Relaxed structures from a DFT study of trisilylamine adsorbed on hydroxylated monoclinic ZrO2(-111), with 4.5 bridging OH per nm²

They can include metastable forms and reference structures, such as a clean host or a free molecule. Learned potentials proposed many of the starting structures, and made any amorphous part.

A slab (H21NO78Si3Zr36), relaxed in r2SCAN+rVV10 with the first 45 atoms held:
139
Lattice="11.9703 0 0 -4.9808 11.1149 0 0 0 31" pbc="T T F"
H 0.136 2.003 5.001
H 6.455 5.707 5.001
H 0.808 9.414 5
H 7.439 2.711 5.131
H 1.79 6.416 5.131
H -3.862 10.115 5.135
O -0.314 2.757 5.399
O 6.005 6.461 5.4
O 0.357 10.167 5.4
O 7.946 3.331 5.665
O 2.297 7.037 5.664
O -3.355 10.739 5.665
O 10.665 0.424 6.316
O 5.014 4.129 6.315
O -0.636 7.834 6.316
O 4.149 0.677 6.63
O 8.146 0.699 6.563
Zr 9.684 2.355 6.648
O -1.501 4.382 6.631
O 2.496 4.404 6.561
Zr 4.033 6.059 6.648
O -3.155 8.109 6.562
O 4.819 8.087 6.63
Zr -1.617 9.764 6.647
Zr 3.741 2.632 7.046
Zr -1.91 6.337 7.046
Zr 4.411 10.042 7.046
Zr 6.226 0.108 7.101
Zr 0.575 3.813 7.1
Zr 6.894 7.518 7.101
O 1.75 2.014 7.175
O 8.07 5.719 7.178
O 2.42 9.424 7.178
Zr 0.501 0.4 7.405
Zr 6.821 4.106 7.405
Zr 1.17 7.811 7.405
O 5.89 2.14 7.743
O 0.24 5.845 7.743
O 6.559 9.55 7.743
O -0.659 2.231 8.026
O 5.661 5.936 8.027
O 0.011 9.641 8.027
O 8.57 3.07 8.241
O 2.919 6.775 8.241
O -2.731 10.48 8.24
O 3.802 3.013 8.996
O -1.852 6.72 8.98
O 4.461 10.425 8.985
O 6.683 0.19 9.332
O 1.042 3.899 9.319
O 7.345 7.604 9.303
O 0.242 0.321 9.544
O 6.562 4.023 9.542
O 0.916 7.722 9.55
Zr -0.083 5.731 9.843
Zr 6.226 9.443 9.836
Zr 5.548 2.04 9.873
O 4.248 0.462 10.025
O -1.407 4.173 10.002
O 4.907 7.876 10.023
Zr 6.04 6.043 10.144
Zr -0.279 2.346 10.161
Zr 0.389 9.747 10.179
Zr 8.62 3.56 10.254
Zr 2.965 7.251 10.283
Zr -2.681 10.967 10.26
O 9.739 1.729 10.414
O 4.099 5.438 10.434
O -1.558 9.137 10.411
Zr 8.419 0.162 10.584
Zr 2.803 3.858 10.606
Zr -2.877 7.575 10.563
O 1.789 1.88 10.888
O 8.086 5.59 10.872
O 2.448 9.265 10.912
O 7.306 2.003 11.12
O 1.644 5.687 11.123
O -4.005 9.404 11.086
O -1.118 6.595 11.424
O 5.196 10.298 11.424
O 4.576 2.9 11.483
O -0.215 2.851 12.17
O 6.092 6.567 12.176
O 0.435 10.225 12.213
O 8.974 3.675 12.386
O -2.318 11.042 12.387
O 3.332 7.323 12.47
O 8.08 0.045 12.69
O 2.521 3.784 12.703
O -3.199 7.471 12.662
Zr 1.503 1.782 13.008
Zr 7.859 5.499 13.018
Zr 2.184 9.173 13.051
O 0.259 0.196 13.245
Zr 7.768 2.09 13.315
O 6.589 3.902 13.336
O 0.911 7.576 13.286
Zr -3.527 9.505 13.311
Zr 2.022 5.742 13.362
Zr -1.091 6.976 13.363
Zr 5.249 10.696 13.351
Zr 4.623 3.24 13.509
O 9.841 1.53 13.726
Zr 5.078 7.359 13.725
O 6.483 8.939 13.74
O 5.839 1.488 13.847
Zr -1.361 3.551 13.775
O 0.11 5.193 13.777
O -1.472 8.933 13.808
Zr -0.686 10.933 13.806
O 3.308 1.719 14.057
O 4.2 5.313 14.075
O -2.348 5.472 14.115
O 3.995 9.186 14.123
O 0.382 2.606 14.724
O 6.818 6.443 14.659
O 1.058 9.965 14.775
O 8.719 3.105 15.02
O -2.716 10.533 15.022
H 2.297 4.528 15.114
H 0.936 3.257 15.184
O 2.823 6.818 15.192
H 1.549 10.564 15.348
H 1.79 0.152 15.428
H 8.288 3.839 15.473
H 6.676 5.93 15.464
Si 3.608 5.233 15.798
H 2.291 7.325 15.813
N 4.496 3.546 15.984
H 4.297 0.883 16.327
H 4.841 6.011 16.3
H 6.952 4.616 16.398
H 2.209 2.163 16.477
Si 3.666 2.182 16.711
Si 5.877 3.808 17.028
H 2.875 5.226 17.119
H 6.495 2.486 17.32
H 3.869 2.265 18.188
H 5.52 4.473 18.301

A slab (H21NO78Si3Zr36), relaxed in r2SCAN+rVV10 with the first 45 atoms held:
139
Lattice="11.9703 0 0 -4.9808 11.1149 0 0 0 31" pbc="T T F"
H 0.136 2.003 5.001
H 6.455 5.707 5.001
H 0.808 9.414 5
H 7.439 2.711 5.131
H 1.79 6.416 5.131
H -3.862 10.115 5.135
O -0.314 2.757 5.399
O 6.005 6.461 5.4
O 0.357 10.167 5.4
O 7.946 3.331 5.665
O 2.297 7.037 5.664
O -3.355 10.739 5.665
O 10.665 0.424 6.316
O 5.014 4.129 6.315
O -0.636 7.834 6.316
O 4.149 0.677 6.63
O 8.146 0.699 6.563
Zr 9.684 2.355 6.648
O -1.501 4.382 6.631
O 2.496 4.404 6.561
Zr 4.033 6.059 6.648
O -3.155 8.109 6.562
O 4.819 8.087 6.63
Zr -1.617 9.764 6.647
Zr 3.741 2.632 7.046
Zr -1.91 6.337 7.046
Zr 4.411 10.042 7.046
Zr 6.226 0.108 7.101
Zr 0.575 3.813 7.1
Zr 6.894 7.518 7.101
O 1.75 2.014 7.175
O 8.07 5.719 7.178
O 2.42 9.424 7.178
Zr 0.501 0.4 7.405
Zr 6.821 4.106 7.405
Zr 1.17 7.811 7.405
O 5.89 2.14 7.743
O 0.24 5.845 7.743
O 6.559 9.55 7.743
O -0.659 2.231 8.026
O 5.661 5.936 8.027
O 0.011 9.641 8.027
O 8.57 3.07 8.241
O 2.919 6.775 8.241
O -2.731 10.48 8.24
O 3.791 3.014 8.985
O -1.848 6.718 8.996
O 4.469 10.425 8.981
O 6.675 0.194 9.303
O 1.033 3.895 9.331
O 7.362 7.604 9.319
O 0.247 0.312 9.55
O 6.562 4.026 9.545
O 0.911 7.728 9.542
Zr 5.556 2.033 9.836
Zr 6.237 9.436 9.844
Zr -0.102 5.745 9.873
O 4.238 0.466 10.023
O -1.402 4.167 10.026
O 4.913 7.878 10.002
Zr 0.39 9.748 10.144
Zr -0.281 2.337 10.179
Zr 6.041 6.051 10.162
Zr 8.619 3.557 10.26
Zr 2.97 7.265 10.254
Zr -2.685 10.956 10.283
O 9.743 1.727 10.411
O 4.088 5.434 10.414
O -1.552 9.143 10.433
Zr 8.424 0.165 10.563
Zr 2.768 3.867 10.584
Zr -2.847 7.564 10.606
O 1.779 1.855 10.912
O 8.109 5.585 10.888
O 2.436 9.295 10.872
O 7.296 1.994 11.087
O 1.655 5.708 11.12
O -4.006 9.392 11.123
O 4.527 2.888 11.423
O 5.202 10.301 11.425
O -1.074 6.606 11.483
O -0.234 2.814 12.213
O 6.104 6.556 12.17
O 0.442 10.271 12.176
O 8.982 3.632 12.387
O 3.324 7.38 12.386
O -2.318 11.027 12.47
O 8.102 0.061 12.662
O 2.429 3.75 12.69
O -3.129 7.489 12.703
Zr 7.823 5.486 13.008
Zr 2.208 9.204 13.018
Zr 1.515 1.763 13.051
O 6.579 3.9 13.245
O 0.242 0.166 13.287
Zr 7.773 2.095 13.312
Zr 2.118 5.795 13.315
O 0.94 7.606 13.337
Zr 4.58 3.286 13.351
Zr -3.629 9.447 13.362
Zr 5.229 10.681 13.364
Zr -1.027 6.944 13.508
O 5.814 1.528 13.74
O 4.19 5.234 13.725
Zr -0.573 11.064 13.726
O 9.829 1.523 13.809
Zr -1.356 3.523 13.806
O 0.189 5.192 13.847
Zr 4.959 7.256 13.775
O 6.43 8.898 13.778
O 3.325 1.776 14.123
O -2.342 5.424 14.057
O -1.45 9.017 14.076
O 3.973 9.177 14.115
O 6.702 6.311 14.724
O 1.167 10.148 14.659
O 0.389 2.557 14.775
O 8.584 3.124 15.022
O 3.07 6.81 15.02
H -3.353 8.233 15.115
H 7.256 6.962 15.184
O -2.826 10.522 15.193
H 0.88 3.158 15.347
H 8.11 3.858 15.428
H 2.639 7.544 15.472
H 1.022 9.634 15.463
Si -2.041 8.937 15.798
H -3.357 11.029 15.816
N -1.155 7.25 15.985
H -1.355 4.587 16.329
H -0.808 9.714 16.3
H 1.303 8.317 16.392
H 8.529 5.869 16.479
Si -1.984 5.887 16.713
Si 0.23 7.509 17.026
H -2.774 8.931 17.119
H 0.847 6.185 17.313
H -1.781 5.971 18.189
H -0.123 8.173 18.3

A slab (H21NO78Si3Zr36), relaxed in r2SCAN+rVV10 with the first 45 atoms held:
139
Lattice="11.9703 0 0 -4.9808 11.1149 0 0 0 31" pbc="T T F"
H 0.136 2.003 5.001
H 6.455 5.707 5.001
H 0.808 9.414 5
H 7.439 2.711 5.131
H 1.79 6.416 5.131
H -3.862 10.115 5.135
O -0.314 2.757 5.399
O 6.005 6.461 5.4
O 0.357 10.167 5.4
O 7.946 3.331 5.665
O 2.297 7.037 5.664
O -3.355 10.739 5.665
O 10.665 0.424 6.316
O 5.014 4.129 6.315
O -0.636 7.834 6.316
O 4.149 0.677 6.63
O 8.146 0.699 6.563
Zr 9.684 2.355 6.648
O -1.501 4.382 6.631
O 2.496 4.404 6.561
Zr 4.033 6.059 6.648
O -3.155 8.109 6.562
O 4.819 8.087 6.63
Zr -1.617 9.764 6.647
Zr 3.741 2.632 7.046
Zr -1.91 6.337 7.046
Zr 4.411 10.042 7.046
Zr 6.226 0.108 7.101
Zr 0.575 3.813 7.1
Zr 6.894 7.518 7.101
O 1.75 2.014 7.175
O 8.07 5.719 7.178
O 2.42 9.424 7.178
Zr 0.501 0.4 7.405
Zr 6.821 4.106 7.405
Zr 1.17 7.811 7.405
O 5.89 2.14 7.743
O 0.24 5.845 7.743
O 6.559 9.55 7.743
O -0.659 2.231 8.026
O 5.661 5.936 8.027
O 0.011 9.641 8.027
O 8.57 3.07 8.241
O 2.919 6.775 8.241
O -2.731 10.48 8.24
O 3.806 3.019 8.996
O -1.852 6.719 8.979
O 4.461 10.42 8.99
O 6.685 0.191 9.329
O 1.04 3.894 9.315
O 7.345 7.607 9.304
O 0.242 0.319 9.546
O 6.557 4.016 9.546
O 0.92 7.728 9.545
Zr -0.093 5.732 9.833
Zr 6.227 9.444 9.844
Zr 5.556 2.034 9.869
O 4.247 0.466 10.019
O -1.402 4.169 10.015
O 4.908 7.876 10.022
Zr -0.279 2.341 10.168
Zr 6.048 6.039 10.153
Zr 0.389 9.747 10.174
Zr 8.619 3.553 10.259
Zr 2.975 7.262 10.273
Zr -2.682 10.966 10.259
O 9.739 1.723 10.413
O -1.559 9.14 10.403
O 4.098 5.437 10.454
Zr 8.422 0.159 10.593
Zr 2.796 3.849 10.591
Zr -2.879 7.576 10.567
O 1.787 1.881 10.889
O 8.111 5.58 10.853
O 2.451 9.27 10.912
O 7.301 1.995 11.119
O 1.647 5.692 11.087
O -4.005 9.402 11.094
O -1.099 6.622 11.415
O 5.203 10.297 11.445
O 4.548 2.883 11.488
O -0.227 2.812 12.187
O 6.135 6.575 12.153
O 0.442 10.232 12.203
O 8.987 3.659 12.39
O -2.325 11.039 12.378
O 3.312 7.349 12.491
O 8.086 0.052 12.701
O 2.491 3.776 12.713
O -3.194 7.465 12.664
Zr 1.511 1.77 13.023
Zr 7.864 5.487 13.013
Zr 2.188 9.189 13.061
O 0.263 0.187 13.269
Zr 7.752 2.099 13.334
O 6.569 3.899 13.26
Zr 2.019 5.761 13.26
O 0.929 7.58 13.349
Zr -3.508 9.505 13.318
Zr -1.086 6.967 13.36
Zr 5.25 10.702 13.381
Zr 4.594 3.244 13.477
O 0.108 5.171 13.684
Zr 5.137 7.38 13.742
O 9.829 1.529 13.783
Zr -1.355 3.55 13.778
O -1.466 8.932 13.781
O 6.51 8.947 13.779
Zr -0.684 10.938 13.793
O 5.829 1.521 13.878
O 4.181 5.354 13.938
O 3.32 1.698 14.05
O -2.326 5.466 14.109
O 3.989 9.173 14.143
O 0.408 2.599 14.741
O 6.84 6.367 14.655
O 1.048 9.998 14.763
O 8.65 3.144 15.025
O -2.643 10.545 15.025
H 6.494 5.738 15.328
H 1.893 0.173 15.449
H 0.934 3.111 15.367
O 2.361 5.838 15.373
H 1.545 10.515 15.404
H 3.622 3.735 15.521
H 8.21 3.87 15.479
Si 4.05 5.238 15.743
H 4.564 6.8 15.719
H 5.523 4.756 15.884
H 1.81 6.005 16.142
H 1.641 3.614 17.368
N 3.713 5.237 17.511
H 3.707 2.585 17.98
Si 2.92 3.842 18.115
H 5.907 6.592 18.122
H 3.835 7.785 18.278
Si 4.467 6.45 18.472
H 2.572 4.028 19.545
H 4.356 6.09 19.907

A slab (H21NO78Si3Zr36), relaxed in r2SCAN+rVV10 with the first 45 atoms held:
139
Lattice="11.9703 0 0 -4.9808 11.1149 0 0 0 31" pbc="T T F"
H 0.136 2.003 5.001
H 6.455 5.707 5.001
H 0.808 9.414 5
H 7.439 2.711 5.131
H 1.79 6.416 5.131
H -3.862 10.115 5.135
O -0.314 2.757 5.399
O 6.005 6.461 5.4
O 0.357 10.167 5.4
O 7.946 3.331 5.665
O 2.297 7.037 5.664
O -3.355 10.739 5.665
O 10.665 0.424 6.316
O 5.014 4.129 6.315
O -0.636 7.834 6.316
O 4.149 0.677 6.63
O 8.146 0.699 6.563
Zr 9.684 2.355 6.648
O -1.501 4.382 6.631
O 2.496 4.404 6.561
Zr 4.033 6.059 6.648
O -3.155 8.109 6.562
O 4.819 8.087 6.63
Zr -1.617 9.764 6.647
Zr 3.741 2.632 7.046
Zr -1.91 6.337 7.046
Zr 4.411 10.042 7.046
Zr 6.226 0.108 7.101
Zr 0.575 3.813 7.1
Zr 6.894 7.518 7.101
O 1.75 2.014 7.175
O 8.07 5.719 7.178
O 2.42 9.424 7.178
Zr 0.501 0.4 7.405
Zr 6.821 4.106 7.405
Zr 1.17 7.811 7.405
O 5.89 2.14 7.743
O 0.24 5.845 7.743
O 6.559 9.55 7.743
O -0.659 2.231 8.026
O 5.661 5.936 8.027
O 0.011 9.641 8.027
O 8.57 3.07 8.241
O 2.919 6.775 8.241
O -2.731 10.48 8.24
O 3.799 3.013 8.987
O -1.853 6.721 8.985
O 4.466 10.421 8.997
O 6.692 0.196 9.322
O 1.036 3.9 9.313
O 7.351 7.611 9.321
O 0.242 0.316 9.545
O 6.56 4.016 9.547
O 0.913 7.726 9.546
Zr 5.567 2.027 9.845
Zr -0.088 5.734 9.84
Zr 6.222 9.448 9.859
O 4.246 0.465 10.003
O -1.406 4.169 10.005
O 4.915 7.875 10.019
Zr -0.283 2.341 10.164
Zr 6.037 6.047 10.172
Zr 0.39 9.752 10.166
Zr 8.618 3.554 10.259
Zr 2.97 7.26 10.264
Zr -2.679 10.967 10.255
O 9.743 1.727 10.417
O 4.092 5.429 10.42
O -1.559 9.136 10.416
Zr 8.436 0.157 10.606
Zr 2.776 3.863 10.58
Zr -2.878 7.571 10.578
O 1.777 1.876 10.879
O 8.095 5.58 10.873
O 2.452 9.283 10.888
O 7.306 1.99 11.12
O 1.651 5.698 11.106
O -3.999 9.41 11.116
O 4.538 2.875 11.44
O -1.117 6.579 11.433
O 5.222 10.303 11.476
O -0.222 2.839 12.186
O 6.089 6.531 12.202
O 0.446 10.255 12.181
O 8.995 3.664 12.391
O 3.35 7.357 12.401
O -2.315 11.074 12.388
O 8.097 0.051 12.714
O 2.45 3.757 12.687
O -3.213 7.454 12.68
Zr 1.526 1.783 13.013
Zr 7.849 5.48 13.012
Zr 2.189 9.187 13.017
O 6.588 3.873 13.244
O 0.935 7.587 13.237
O 0.277 0.179 13.31
Zr 7.764 2.085 13.336
Zr 2.115 5.789 13.322
Zr -3.53 9.491 13.316
Zr 4.6 3.259 13.378
Zr -1.051 6.965 13.366
Zr 5.274 10.677 13.445
O 9.853 1.54 13.793
Zr -1.35 3.555 13.772
O 4.192 5.216 13.815
Zr 4.97 7.234 13.805
O -1.465 8.921 13.76
Zr -0.687 10.951 13.775
O 5.839 1.489 13.875
O 0.193 5.202 13.861
O 6.513 8.888 13.867
O 3.317 1.764 14.113
O -2.325 5.473 14.111
O 3.976 9.162 14.12
O 0.407 2.6 14.743
O 1.021 9.957 14.748
O 6.74 6.231 14.752
O 8.649 3.156 15.033
O 2.963 6.829 15.034
O -2.606 10.532 15.022
H 0.918 3.255 15.232
H 1.532 10.648 15.188
H 7.264 6.842 15.28
H 1.93 0.175 15.418
H 8.193 3.912 15.422
H 2.503 7.58 15.427
H 8.003 0.409 15.623
H 5.22 7.964 16.183
N 5.423 10.631 16.399
H 7.463 8.908 16.529
Si 3.707 10.812 16.729
H 0.753 0.779 16.752
Si 6.019 9.035 16.828
H 10.647 2.111 16.854
H 3.093 9.484 16.95
Si 11.309 0.832 17.168
H 8.511 0.53 17.946
H 5.827 8.834 18.291
H 11.278 0.625 18.642
